Relaxed point defects in HfAl4C4 (P-3m1)

Each is one defect in a periodic cell, named by the atoms that it adds and removes. Nearby atoms may have rearranged, and its site needn't be the most stable one. Unless it was free, the lattice is the bulk crystal's, which may come from another functional.

One interstitial H atom (Al32C32HHf8), relaxed in r2SCAN with the lattice free:
73
Lattice="-3.3132 -5.7606 0.0056 -9.9587 -5.7497 0.0113 -19.8989 -11.4886 -21.9401" pbc="T T T"
C -31.506 -20.118 -21.922
C -29.849 -17.236 -21.925
C -24.868 -14.363 -21.93
Hf -28.185 -18.201 -20.583
Hf -26.529 -15.321 -20.584
Hf -23.205 -15.326 -20.59
Hf -21.549 -12.446 -20.59
C -24.863 -16.283 -19.215
C -23.206 -13.402 -19.218
C -19.883 -13.408 -19.221
C -18.226 -10.528 -19.224
Al -26.521 -17.24 -18.306
Al -24.865 -14.36 -18.308
Al -21.542 -14.365 -18.311
Al -19.885 -11.485 -18.314
C -21.541 -14.365 -16.376
C -19.885 -11.485 -16.379
C -16.561 -11.49 -16.384
C -14.906 -8.61 -16.385
Al -24.857 -16.279 -16.068
Al -23.201 -13.4 -16.07
Al -19.879 -13.405 -16.07
Al -18.222 -10.525 -16.076
Al -16.559 -11.488 -14.253
Al -21.54 -14.364 -14.235
Al -19.884 -11.484 -14.238
Al -14.904 -8.61 -14.244
C -19.877 -13.404 -13.871
C -18.219 -10.525 -13.88
C -14.898 -10.53 -13.879
C -13.241 -7.647 -13.886
Al -19.871 -13.401 -11.968
Al -16.56 -13.383 -11.981
Al -18.2 -10.541 -11.981
Al -14.91 -10.537 -11.976
C -14.897 -8.606 -10.952
C -21.53 -14.358 -10.944
C -19.877 -11.48 -10.946
C -16.555 -11.486 -10.944
Al -13.204 -9.551 -10.074
Al -19.877 -15.32 -9.953
Al -18.215 -12.445 -9.96
Al -11.578 -6.697 -9.965
H -14.284 -10.175 -8.338
C -13.346 -9.634 -8.1
C -19.907 -15.33 -8.02
C -18.206 -12.44 -8.038
C -11.601 -6.718 -8.031
Al -18.293 -14.29 -7.584
Al -16.57 -11.495 -7.646
Al -11.629 -8.642 -7.648
Al -9.893 -5.839 -7.595
Al -9.957 -9.596 -5.804
Al -11.619 -6.718 -5.804
Al -13.295 -9.604 -5.687
Al -8.254 -6.693 -5.73
C -18.255 -14.372 -5.509
C -16.563 -11.491 -5.503
C -11.631 -8.644 -5.544
C -9.946 -5.765 -5.521
Al -11.609 -8.631 -3.572
Al -8.302 -8.632 -3.56
Al -9.957 -5.766 -3.56
Al -6.614 -5.747 -3.566
C -13.273 -9.591 -2.722
C -9.95 -9.59 -2.702
C -11.61 -6.714 -2.702
C -8.287 -6.713 -2.712
Hf -9.95 -7.673 -1.288
Hf -8.289 -4.791 -1.298
Hf -4.967 -4.796 -1.295
Hf -3.311 -1.914 -1.304
C -6.627 -5.754 0.01

One interstitial F atom (Al56C56FHf14), relaxed in r2SCAN with the lattice free:
127
Lattice="6.659 5.7669 0 -4.9943 -14.4172 0 -13.3181 -11.5338 -21.9773" pbc="T T T"
Hf -13.315 -21.146 -20.657
Hf -14.979 -18.262 -20.657
Hf -11.65 -18.262 -20.656
Hf -13.315 -15.379 -20.657
Hf -9.986 -15.379 -20.657
Hf -11.651 -12.495 -20.657
Hf -9.986 -9.611 -20.657
C -14.98 -22.109 -19.287
C -13.315 -19.223 -19.285
C -11.65 -16.339 -19.285
C -9.986 -13.456 -19.292
C -11.65 -10.573 -19.285
C -8.319 -10.572 -19.287
C -6.658 -7.688 -19.287
Al -13.313 -17.302 -18.371
Al -9.988 -17.302 -18.371
Al -11.652 -14.413 -18.379
Al -8.324 -14.421 -18.379
Al -9.981 -11.535 -18.379
Al -8.321 -8.651 -18.373
Al -6.656 -5.765 -18.371
C -11.653 -20.182 -16.437
C -9.986 -17.305 -16.437
C -11.654 -14.402 -16.449
C -8.333 -14.429 -16.449
C -9.97 -11.539 -16.449
C -6.652 -11.533 -16.437
C -8.321 -8.651 -16.435
Al -13.332 -19.23 -16.096
Al -11.648 -16.322 -16.096
Al -8.319 -16.345 -16.109
Al -9.986 -13.456 -16.117
Al -8.317 -10.569 -16.109
Al -6.661 -7.688 -16.109
Al -4.977 -4.817 -16.096
Al -11.654 -20.183 -14.29
Al -9.985 -17.304 -14.29
Al -8.341 -14.434 -14.271
Al -9.961 -11.543 -14.271
Al -6.653 -11.531 -14.29
Al -8.321 -8.651 -14.251
Al -4.995 -8.625 -14.271
C -6.694 -13.475 -13.958
C -4.988 -10.53 -13.958
C -4.956 -4.83 -13.958
C -8.324 -16.348 -13.91
C -9.986 -13.456 -13.916
C -8.312 -10.571 -13.91
C -6.662 -7.682 -13.91
F -4.991 -12.495 -12.329
Al -8.324 -16.336 -11.965
Al -6.625 -13.431 -11.997
Al -8.323 -10.577 -11.965
Al -4.985 -10.612 -11.997
Al -6.651 -7.689 -11.965
Al -3.327 -7.689 -11.976
Al -5.029 -4.792 -11.997
C -8.314 -14.402 -10.991
C -4.981 -8.664 -10.991
C -3.344 -5.769 -10.991
C -1.662 -2.884 -10.994
C -9.905 -17.255 -10.889
C -6.736 -11.487 -10.889
C 0.002 -0.093 -10.889
Al -6.647 -15.386 -9.993
Al -8.329 -12.48 -9.992
Al -4.991 -12.495 -9.969
Al -6.667 -9.616 -9.993
Al -3.31 -9.612 -9.992
Al -5 -6.743 -9.992
Al -3.324 -3.833 -9.993
C -6.664 -15.381 -8.059
C -4.991 -12.495 -8.052
C -6.654 -9.604 -8.059
C -3.328 -9.607 -8.057
C -4.987 -6.73 -8.057
C -1.665 -6.732 -8.057
C -3.32 -3.85 -8.059
Al -6.661 -11.529 -7.734
Al -3.32 -11.532 -7.734
Al -4.99 -8.649 -7.722
Al -1.664 -8.65 -7.722
Al -3.326 -5.769 -7.722
Al -1.662 -2.884 -7.72
Al 0.002 -0.007 -7.734
Al -6.658 -15.378 -5.892
Al -4.991 -12.495 -5.898
Al -3.327 -9.611 -5.892
Al -1.662 -6.729 -5.892
Al -3.326 -3.847 -5.892
Al 0.004 -3.843 -5.892
Al 1.668 -0.961 -5.892
C -3.326 -11.534 -5.559
C -4.991 -8.65 -5.554
C -1.662 -8.65 -5.554
C -3.327 -5.767 -5.554
C 0.003 -5.766 -5.559
C -1.662 -2.884 -5.556
C 0.002 -0.001 -5.559
Al -3.327 -11.534 -3.626
Al -1.662 -8.651 -3.623
Al -3.326 -5.767 -3.623
Al 0.003 -5.767 -3.626
Al -1.662 -2.884 -3.624
Al 1.668 -2.883 -3.623
Al 0.003 0 -3.626
C -4.991 -12.495 -2.712
C -3.327 -9.612 -2.71
C 0.003 -9.612 -2.71
C -1.661 -6.728 -2.71
C 0.003 -3.845 -2.71
C 1.668 -0.961 -2.71
C 3.333 1.922 -2.71
Hf -1.662 -10.573 -1.342
Hf 0.003 -7.689 -1.342
Hf -1.662 -4.806 -1.342
Hf 1.668 -4.806 -1.342
Hf 0.003 -1.922 -1.342
Hf 3.333 -1.922 -1.342
Hf 1.668 0.961 -1.342
C -3.327 -11.534 -0.01
C -1.661 -8.651 -0.01
C 0.004 -5.767 -0.01
C 1.667 -2.884 -0.01
C 0.003 0 -0.01
C 3.333 0 -0.01
C 4.997 2.883 -0.01

One interstitial B atom (Al56BC56Hf14), relaxed in r2SCAN with the lattice free:
127
Lattice="6.6412 5.7514 0 -4.9809 -14.3786 0 -13.2824 -11.5028 -22.0058" pbc="T T T"
C -16.608 -23.008 -21.991
C -14.941 -20.13 -22.002
C -11.62 -20.124 -21.991
C -13.277 -17.259 -21.991
C -11.621 -14.38 -22.002
C -9.962 -11.502 -22.002
C -8.301 -8.627 -22
Hf -13.289 -21.096 -20.714
Hf -14.949 -18.213 -20.722
Hf -11.621 -18.213 -20.696
Hf -13.284 -15.327 -20.714
Hf -9.957 -15.331 -20.722
Hf -11.618 -12.468 -20.722
Hf -9.951 -9.589 -20.714
C -14.929 -22.031 -19.275
C -9.961 -13.42 -19.28
C -8.321 -10.541 -19.275
C -6.633 -7.688 -19.275
C -13.285 -19.171 -19.186
C -11.619 -16.293 -19.186
C -11.62 -10.548 -19.186
Al -13.338 -17.22 -18.474
Al -9.903 -17.222 -18.474
Al -6.642 -5.818 -18.474
Al -8.338 -14.374 -18.442
Al -11.598 -14.349 -18.442
Al -9.946 -11.538 -18.442
Al -8.301 -8.627 -18.445
Al -13.253 -19.156 -16.553
Al -11.622 -16.329 -16.553
Al -5.008 -4.776 -16.553
C -9.921 -17.23 -16.488
C -11.587 -14.425 -16.452
C -8.277 -14.326 -16.452
C -10.018 -11.509 -16.452
C -6.682 -11.481 -16.488
C -8.301 -8.627 -16.486
C -6.639 -5.798 -16.488
Al -8.245 -16.236 -16.253
Al -8.38 -10.526 -16.253
Al -6.616 -7.747 -16.253
Al -9.961 -13.42 -16.134
Al -9.82 -17.156 -14.456
Al -6.796 -11.43 -14.456
Al -6.625 -5.923 -14.456
Al -8.187 -14.272 -14.35
Al -4.944 -8.779 -14.35
Al -3.469 -5.707 -14.35
Al -8.301 -8.627 -14.339
C -9.961 -13.42 -13.958
C -8.232 -16.191 -13.945
C -8.426 -10.538 -13.945
C -6.584 -7.78 -13.945
C -6.379 -13.283 -13.827
C -4.992 -10.839 -13.827
C -5.23 -4.635 -13.827
B -11.621 -18.213 -13.745
Al -8.286 -16.271 -12.004
Al -8.33 -10.545 -12.004
Al -6.626 -7.694 -12.004
Al -3.32 -7.669 -12.017
Al -6.62 -13.413 -11.87
Al -4.984 -10.565 -11.87
Al -4.996 -4.779 -11.87
C -9.947 -17.242 -10.97
C -8.289 -14.363 -11.026
C -6.658 -11.497 -10.97
C -4.973 -8.645 -11.026
C -3.339 -5.749 -11.026
C -1.659 -2.876 -11.021
C 0.005 -0.019 -10.97
Al -6.62 -15.363 -9.961
Al -8.319 -12.445 -9.965
Al -6.672 -9.591 -9.961
Al -3.296 -9.578 -9.965
Al -4.985 -6.734 -9.965
Al -3.308 -3.804 -9.961
Al -4.98 -12.462 -9.916
C -6.642 -15.34 -8.063
C -6.642 -9.584 -8.063
C -3.316 -9.583 -8.067
C -4.979 -6.715 -8.067
C -1.664 -6.709 -8.067
C -3.317 -3.834 -8.063
C -4.98 -12.462 -8.036
Al -6.647 -11.5 -7.683
Al -3.314 -11.499 -7.683
Al -4.979 -8.631 -7.688
Al -1.657 -8.625 -7.688
Al -3.323 -5.751 -7.688
Al -1.659 -2.876 -7.677
Al 0.002 -0.007 -7.683
Al -4.98 -12.462 -5.851
Al -6.641 -15.337 -5.846
Al -3.317 -9.584 -5.847
Al -1.663 -6.709 -5.847
Al -3.32 -3.835 -5.846
Al 0.001 -3.834 -5.846
Al 1.662 -0.962 -5.847
C -3.319 -11.501 -5.554
C -4.979 -8.63 -5.554
C -1.658 -8.625 -5.554
C -3.322 -5.751 -5.554
C -0.001 -5.751 -5.554
C -1.659 -2.876 -5.552
C 0.002 -0.002 -5.554
Al -3.321 -11.503 -3.614
Al -1.657 -8.627 -3.614
Al 0.001 -5.753 -3.614
Al -3.322 -5.75 -3.614
Al -1.659 -2.876 -3.613
Al 1.661 -2.878 -3.614
Al 0.002 0.001 -3.614
C -4.98 -12.462 -2.719
C -3.319 -9.586 -2.72
C 0.002 -9.585 -2.719
C -1.659 -6.71 -2.72
C 0.001 -3.836 -2.719
C 1.66 -0.959 -2.72
C 3.32 1.918 -2.719
Hf -1.659 -10.546 -1.34
Hf 0.002 -7.669 -1.333
Hf -1.658 -4.792 -1.34
Hf 1.661 -4.794 -1.333
Hf -0.001 -1.917 -1.34
Hf 3.321 -1.917 -1.346
Hf 1.661 0.959 -1.333
